Relaxed point defects in Sr2NiIrO6 (Pmn21)

Each is one defect in a periodic cell, named by the atoms that it adds and removes. Nearby atoms may have rearranged, and its site needn't be the most stable one. Unless it was free, the lattice is the bulk crystal's, which may come from another functional.

One O vacancy (Ir16Ni16O95Sr32), relaxed in r2SCAN+U:
159
Lattice="0 0 -11.1196 0 -11.1947 0 -15.7321 -11.1947 -11.1196" pbc="T T T"
O -13.978 -19.396 -20.932
O -13.559 -16.71 -20.667
O -13.549 -11.067 -20.646
Ir -13.759 -18.189 -19.457
Ir -13.747 -12.557 -19.468
O -11.878 -18.475 -19.445
Sr -11.818 -15.34 -19.446
O -11.862 -12.752 -19.37
O -13.933 -14.053 -18.265
O -14.033 -19.69 -18.222
O -10.081 -16.571 -18.116
O -10.075 -10.971 -18.112
O -13.556 -16.973 -17.982
O -13.795 -11.344 -17.913
O -9.666 -13.891 -17.832
O -9.651 -8.297 -17.827
Sr -11.776 -18.159 -16.665
O -7.866 -15.68 -16.672
Ni -13.798 -15.384 -16.71
Sr -11.808 -12.573 -16.7
Ni -13.657 -9.751 -16.701
Ir -9.858 -15.373 -16.623
O -11.744 -15.101 -16.6
Ir -9.829 -9.779 -16.615
O -11.73 -9.486 -16.561
Sr -7.866 -12.629 -16.476
Sr -7.866 -6.998 -16.472
O -14.078 -19.454 -15.395
O -10.026 -16.863 -15.435
O -13.926 -13.803 -15.37
O -10.025 -11.272 -15.441
O -13.597 -16.722 -15.147
O -9.649 -14.171 -15.143
O -6.082 -14.171 -15.143
O -13.816 -11.045 -15.142
O -9.611 -8.576 -15.137
O -6.12 -8.576 -15.137
O -11.865 -18.481 -14.005
O -11.86 -12.736 -14.035
Ir -13.754 -18.191 -13.934
Sr -11.82 -15.354 -13.896
Ir -13.742 -12.556 -13.926
Sr -11.821 -9.792 -13.887
Sr -7.866 -15.398 -13.752
Ni -9.777 -12.566 -13.832
Ni -5.955 -12.566 -13.832
O -7.866 -12.295 -13.847
Ni -9.78 -6.976 -13.824
Ni -5.952 -6.976 -13.824
O -7.866 -6.675 -13.847
Sr -7.866 -9.806 -13.738
O -13.91 -19.621 -12.661
O -13.833 -14.025 -12.693
O -10.084 -16.579 -12.557
O -5.648 -5.385 -12.557
O -13.494 -16.938 -12.47
O -13.509 -11.329 -12.457
O -2.222 -11.329 -12.456
O -10.073 -10.978 -12.55
O -5.659 -10.978 -12.55
O -2.237 -5.744 -12.47
O -9.701 -13.896 -12.275
O -6.031 -13.896 -12.275
O -9.667 -8.301 -12.269
O -6.064 -8.301 -12.269
Ni -13.795 -15.39 -11.155
Ni -1.937 -4.195 -11.155
Ni -13.807 -20.979 -11.135
Sr -11.81 -18.174 -11.117
O -7.866 -15.663 -11.103
Ir -9.872 -15.383 -11.06
Sr -11.795 -12.586 -11.106
Sr -3.937 -12.587 -11.106
O -7.866 -10.097 -11.095
Ir -9.861 -9.779 -11.058
Ir -5.871 -9.779 -11.058
Ni -1.924 -9.784 -11.135
Sr -3.922 -6.98 -11.117
Ir -5.86 -4.188 -11.06
O -11.749 -15.119 -11.028
O -11.744 -9.501 -11.03
O -3.988 -9.501 -11.03
O -3.983 -3.925 -11.028
Sr -7.866 -12.624 -10.941
Sr -7.866 -6.999 -10.935
O -10.041 -16.876 -9.876
O -10.047 -11.27 -9.872
O -5.685 -11.27 -9.872
O -5.69 -5.682 -9.876
O -13.852 -13.781 -9.826
O -1.753 -8.201 -9.812
O -1.879 -2.586 -9.826
O -9.679 -14.169 -9.579
O -6.052 -14.169 -9.579
O -9.649 -8.577 -9.577
O -6.082 -8.577 -9.577
O -2.182 -11.067 -9.527
O -2.172 -5.515 -9.547
Sr 0 -9.778 -8.609
Sr 0 -4.132 -8.513
O 0 -1.157 -8.456
O -3.87 -12.751 -8.25
Ni -9.773 -12.56 -8.262
Ni -5.959 -12.56 -8.262
Ir -1.984 -12.557 -8.348
O -7.866 -12.291 -8.337
Sr -11.776 -9.77 -8.34
Sr -3.955 -9.77 -8.34
O -3.853 -7.281 -8.325
Ni -9.774 -6.971 -8.264
Ni -5.958 -6.971 -8.264
Ir -1.973 -6.995 -8.337
O -7.866 -6.666 -8.321
O 0 -6.642 -8.323
Sr -3.914 -4.145 -8.326
Sr -7.866 -15.383 -8.211
Sr -7.866 -9.811 -8.211
O -1.699 -8.495 -7.102
O -1.799 -2.858 -7.146
O -5.657 -10.971 -6.993
O -5.651 -5.376 -6.997
O -2.176 -5.779 -6.862
O -1.936 -11.344 -6.793
O -6.066 -13.891 -6.713
O -6.081 -8.297 -6.707
Sr 0 -1.609 -5.678
Sr -3.924 -12.573 -5.581
O -7.866 -10.13 -5.572
Ni -2.074 -9.751 -5.581
Sr 0 -6.811 -5.618
Ni -1.933 -4.189 -5.59
Ir -5.902 -9.779 -5.495
Sr -3.955 -6.965 -5.545
O 0 -4.336 -5.544
Ir -5.874 -4.179 -5.504
O -3.988 -3.906 -5.48
O -4.002 -9.485 -5.442
O -5.707 -11.272 -4.322
O -1.654 -8.259 -4.276
O -5.705 -5.668 -4.315
O -1.805 -2.608 -4.251
O -1.916 -11.044 -4.022
O -2.135 -5.526 -4.027
O -3.871 -12.736 -2.916
O -3.866 -7.286 -2.885
Sr 0 -4.133 -2.855
Ir -1.99 -12.556 -2.806
Sr -3.91 -9.792 -2.768
Ir -1.978 -6.997 -2.814
Sr -3.912 -4.159 -2.776
O 0 -6.644 -2.691
Sr 0 -9.793 -2.643
O 0 -1.185 -2.641
O -1.899 -2.831 -1.574
O -1.821 -8.426 -1.542
Sr 0 -6.88 -0.082
Sr 0 -1.448 -0.067
O 0 -10.112 -0.038
O 0 -4.378 -0.014
